Relaxed structures: Zn(0001) on Al2O3(100) (β-gallia structure)

The metal film is strained to fit the substrate, and the learned potential PET-MAD placed it. DFT then relaxed the substrate's upper half and the film's two nearest planes, with the rest of the film rigid.

The strained film alone (80 Zn atoms), relaxed in r2SCAN+rVV10:
80
Lattice="-8.7145 5.6114 0 -2.9048 -11.2227 0 0 0 31.201" pbc="T T F"
Zn -4.39 -7.108 18.239
Zn -4.536 -9.63 18.341
Zn -2.21 -8.509 18.278
Zn -6.715 -8.228 18.282
Zn -8.892 -6.825 18.281
Zn -2.064 -5.985 18.273
Zn -6.569 -5.704 18.275
Zn -11.067 -5.423 18.269
Zn -4.242 -4.583 18.324
Zn -8.746 -4.3 18.275
Zn -1.922 -3.455 18.33
Zn -6.423 -3.179 18.276
Zn -4.099 -2.057 18.296
Zn -8.602 -1.776 18.279
Zn -1.777 -0.931 18.275
Zn -6.278 -0.654 18.271
Zn -3.955 0.47 18.282
Zn -8.455 0.749 18.268
Zn -6.13 1.872 18.286
Zn -8.309 3.275 18.276
Zn -3.04 -9.733 20.706
Zn -5.218 -8.329 20.707
Zn -2.897 -7.208 20.718
Zn -7.398 -6.927 20.712
Zn -5.077 -5.807 20.723
Zn -9.578 -5.524 20.716
Zn -2.751 -4.686 20.713
Zn -7.255 -4.402 20.722
Zn -4.931 -3.279 20.719
Zn -9.432 -2.999 20.718
Zn -2.605 -2.157 20.719
Zn -7.109 -1.877 20.716
Zn -0.281 -1.036 20.719
Zn -4.786 -0.754 20.716
Zn -9.286 -0.475 20.721
Zn -2.461 0.366 20.727
Zn -6.964 0.648 20.714
Zn -4.641 1.77 20.728
Zn -9.14 2.05 20.714
Zn -6.817 3.173 20.718
Zn -4.541 -9.632 23.126
Zn -2.217 -8.51 23.126
Zn -6.72 -8.23 23.126
Zn -4.396 -7.107 23.126
Zn -8.898 -6.827 23.126
Zn -2.072 -5.985 23.126
Zn -6.575 -5.705 23.126
Zn -11.077 -5.424 23.126
Zn -4.251 -4.582 23.126
Zn -8.753 -4.302 23.126
Zn -1.927 -3.46 23.126
Zn -6.429 -3.179 23.126
Zn -4.105 -2.057 23.126
Zn -8.608 -1.777 23.126
Zn -1.782 -0.935 23.126
Zn -6.284 -0.654 23.126
Zn -3.96 0.468 23.126
Zn -8.463 0.749 23.126
Zn -6.139 1.871 23.126
Zn -8.317 3.274 23.126
Zn -3.04 -9.726 25.497
Zn -5.219 -8.323 25.497
Zn -2.895 -7.201 25.497
Zn -7.398 -6.92 25.497
Zn -5.074 -5.798 25.497
Zn -9.576 -5.518 25.497
Zn -2.75 -4.676 25.497
Zn -7.252 -4.395 25.497
Zn -4.928 -3.273 25.497
Zn -9.431 -2.992 25.497
Zn -2.605 -2.151 25.497
Zn -7.107 -1.87 25.497
Zn -0.281 -1.028 25.497
Zn -4.783 -0.748 25.497
Zn -9.286 -0.467 25.497
Zn -2.459 0.374 25.497
Zn -6.962 0.655 25.497
Zn -4.638 1.777 25.497
Zn -9.14 2.058 25.497
Zn -6.817 3.18 25.497

The substrate's slab alone (56 Al and 84 O atoms), relaxed in r2SCAN+rVV10:
140
Lattice="-8.7145 5.6114 0 -2.9048 -11.2227 0 0 0 31.201" pbc="T T F"
O -2.905 -10.984 5.529
O -5.81 -8.537 5.5
O -2.905 -8.537 5.5
O -8.714 -5.373 5.529
O -5.81 -5.373 5.529
O -2.905 -5.373 5.529
O -8.714 -2.925 5.5
O -5.81 -2.925 5.5
O -2.905 -2.925 5.5
O -8.714 0.238 5.529
O -5.81 0.238 5.529
O -2.905 0.238 5.529
O -8.715 2.686 5.5
O -5.81 2.686 5.5
Al -4.357 -9.756 5.748
Al -10.167 -4.144 5.748
Al -7.262 -4.144 5.748
Al -4.357 -4.144 5.748
Al -1.452 -4.144 5.748
Al -7.262 1.467 5.748
Al -4.357 1.467 5.748
Al -8.715 -6.962 6.349
Al -5.81 -6.962 6.349
Al -2.905 -6.962 6.349
Al -8.715 -1.35 6.349
Al -5.81 -1.35 6.349
Al -2.905 -1.35 6.349
Al -8.715 4.261 6.349
O -7.262 -6.982 7.364
O -4.357 -6.982 7.364
O -10.167 -1.371 7.364
O -7.262 -1.371 7.364
O -4.357 -1.371 7.364
O -1.453 -1.371 7.364
O -7.262 4.24 7.364
O -4.357 -9.726 7.562
O -10.167 -4.115 7.562
O -7.262 -4.115 7.562
O -4.357 -4.115 7.562
O -1.453 -4.115 7.562
O -7.262 1.496 7.562
O -4.357 1.496 7.562
Al -2.905 -9.764 8.522
Al -8.715 -4.153 8.522
Al -5.81 -4.153 8.522
Al -2.905 -4.153 8.522
Al -8.715 1.459 8.522
Al -5.81 1.459 8.522
Al -2.905 1.459 8.522
Al -7.262 -6.885 9.262
Al -4.357 -6.885 9.262
O -8.715 -5.707 9.298
O -5.81 -5.707 9.298
O -2.905 -5.707 9.298
Al -10.167 -1.273 9.262
Al -7.262 -1.273 9.262
Al -4.357 -1.273 9.262
Al -1.452 -1.273 9.262
O -8.714 -0.096 9.298
O -5.81 -0.096 9.298
O -2.905 -0.096 9.298
Al -7.262 4.338 9.262
O -8.714 5.516 9.298
O -5.81 -8.24 9.437
O -2.905 -8.24 9.437
O -8.715 -2.629 9.437
O -5.81 -2.629 9.437
O -2.905 -2.629 9.437
O -8.715 2.982 9.437
O -5.81 2.982 9.437
O -7.262 -7.058 11.191
O -4.357 -7.058 11.191
O -10.167 -1.447 11.191
O -7.262 -1.447 11.191
O -4.357 -1.447 11.191
O -1.453 -1.447 11.191
O -7.262 4.164 11.191
O -4.358 -9.569 11.305
O -10.167 -3.957 11.305
O -7.263 -3.957 11.305
O -4.358 -3.957 11.305
O -1.453 -3.957 11.305
O -7.263 1.654 11.305
O -4.358 1.654 11.305
Al -5.81 -8.399 11.384
Al -2.905 -8.399 11.384
Al -8.715 -2.787 11.384
Al -5.81 -2.787 11.384
Al -2.905 -2.787 11.384
Al -8.715 2.824 11.384
Al -5.81 2.824 11.384
Al -10.166 -5.516 12.082
Al -7.262 -5.516 12.082
Al -4.357 -5.516 12.082
Al -1.452 -5.516 12.082
Al -7.262 0.095 12.082
Al -4.357 0.095 12.082
Al -1.452 0.095 12.082
O -2.904 -11.165 13.048
O -8.714 -5.554 13.048
O -5.809 -5.554 13.048
O -2.904 -5.554 13.048
O -8.714 0.058 13.048
O -5.809 0.058 13.048
O -2.904 0.058 13.048
O -5.81 -8.307 13.268
O -2.905 -8.307 13.268
O -8.715 -2.696 13.268
O -5.81 -2.696 13.268
O -2.905 -2.696 13.268
O -8.715 2.916 13.268
O -5.81 2.916 13.268
Al -7.263 -8.325 14.28
Al -4.358 -8.325 14.28
Al -10.167 -2.714 14.28
Al -7.263 -2.714 14.28
Al -4.358 -2.714 14.28
Al -1.453 -2.714 14.28
Al -7.263 2.897 14.28
Al -2.905 -11.141 14.865
Al -8.715 -5.53 14.865
Al -5.81 -5.53 14.865
Al -2.905 -5.53 14.865
Al -8.715 0.081 14.865
Al -5.81 0.081 14.865
Al -2.905 0.081 14.865
O -4.357 -9.915 15.093
O -7.262 -6.748 15.118
O -4.357 -6.748 15.118
O -10.167 -4.304 15.093
O -7.262 -4.304 15.093
O -4.357 -4.304 15.093
O -1.453 -4.304 15.093
O -10.167 -1.137 15.118
O -7.262 -1.137 15.118
O -4.357 -1.137 15.118
O -1.453 -1.137 15.118
O -7.262 1.308 15.093
O -4.357 1.308 15.093
O -7.262 4.475 15.118

The strained film alone (80 Zn atoms), relaxed in r2SCAN+rVV10:
80
Lattice="-8.7145 5.6114 0 -2.9048 -11.2227 0 0 0 31.201" pbc="T T F"
Zn -4.608 -9.692 17.329
Zn -2.284 -8.57 17.329
Zn -6.787 -8.289 17.329
Zn -4.463 -7.167 17.329
Zn -8.965 -6.886 17.329
Zn -2.139 -6.045 17.329
Zn -6.641 -5.764 17.328
Zn -11.144 -5.484 17.328
Zn -4.317 -4.642 17.328
Zn -8.82 -4.361 17.329
Zn -1.994 -3.52 17.329
Zn -6.496 -3.239 17.329
Zn -4.172 -2.117 17.329
Zn -8.675 -1.836 17.329
Zn -1.848 -0.995 17.329
Zn -6.351 -0.714 17.328
Zn -4.027 0.408 17.329
Zn -8.53 0.689 17.329
Zn -6.206 1.811 17.329
Zn -8.384 3.214 17.329
Zn -3.111 -9.788 19.74
Zn -5.29 -8.385 19.74
Zn -2.966 -7.263 19.74
Zn -7.468 -6.982 19.74
Zn -5.144 -5.86 19.74
Zn -9.647 -5.579 19.74
Zn -2.821 -4.737 19.74
Zn -7.323 -4.457 19.74
Zn -4.999 -3.335 19.74
Zn -9.502 -3.054 19.74
Zn -2.675 -2.212 19.74
Zn -7.178 -1.932 19.74
Zn -0.351 -1.09 19.74
Zn -4.854 -0.809 19.74
Zn -9.356 -0.529 19.74
Zn -2.53 0.313 19.74
Zn -7.033 0.593 19.74
Zn -4.709 1.716 19.74
Zn -9.211 1.996 19.74
Zn -6.887 3.118 19.74
Zn -4.616 -9.688 22.125
Zn -2.292 -8.565 22.125
Zn -6.795 -8.285 22.125
Zn -4.471 -7.163 22.125
Zn -8.973 -6.882 22.125
Zn -2.147 -6.04 22.125
Zn -6.65 -5.76 22.125
Zn -11.152 -5.479 22.125
Zn -4.326 -4.637 22.125
Zn -8.828 -4.357 22.125
Zn -2.002 -3.515 22.125
Zn -6.504 -3.235 22.125
Zn -4.18 -2.112 22.125
Zn -8.683 -1.832 22.125
Zn -1.857 -0.99 22.125
Zn -6.359 -0.709 22.125
Zn -4.035 0.413 22.125
Zn -8.538 0.693 22.125
Zn -6.214 1.816 22.125
Zn -8.392 3.219 22.125
Zn -3.115 -9.781 24.496
Zn -5.294 -8.378 24.496
Zn -2.97 -7.256 24.496
Zn -7.473 -6.975 24.496
Zn -5.149 -5.853 24.496
Zn -9.651 -5.573 24.496
Zn -2.825 -4.731 24.496
Zn -7.327 -4.45 24.496
Zn -5.003 -3.328 24.496
Zn -9.506 -3.047 24.496
Zn -2.68 -2.206 24.496
Zn -7.182 -1.925 24.496
Zn -0.356 -1.084 24.496
Zn -4.858 -0.803 24.496
Zn -9.361 -0.522 24.496
Zn -2.534 0.319 24.496
Zn -7.037 0.6 24.496
Zn -4.713 1.722 24.496
Zn -9.215 2.003 24.496
Zn -6.892 3.125 24.496
